Relaxed crystal structures

Tl3IrCl6 (P21/c), relaxed in r2SCAN+rVV10:
{"group": "P2_1/c", "cell": {"a": 6.669, "b": 8.008, "c": 11.875, "beta": 120.32}, "sites": [["Tl", "2a", 0, 0, 0], ["Tl", "4e", 0.2014, 0.0814, 0.7531], ["Ir", "2d", 0.5, 0, 0.5], ["Cl", "4e", 0.1713, 0.1464, 0.4719], ["Cl", "4e", 0.2952, 0.7549, 0.9398], ["Cl", "4e", 0.3917, 0.0506, 0.2816]]}

Ca3PN (Pm-3m), relaxed in r2SCAN+rVV10:
{"group": "Pm-3m", "cell": {"a": 4.685}, "sites": [["P", "1a", 0, 0, 0], ["N", "1b", 0.5, 0.5, 0.5], ["Ca", "3c", 0, 0.5, 0.5]]}
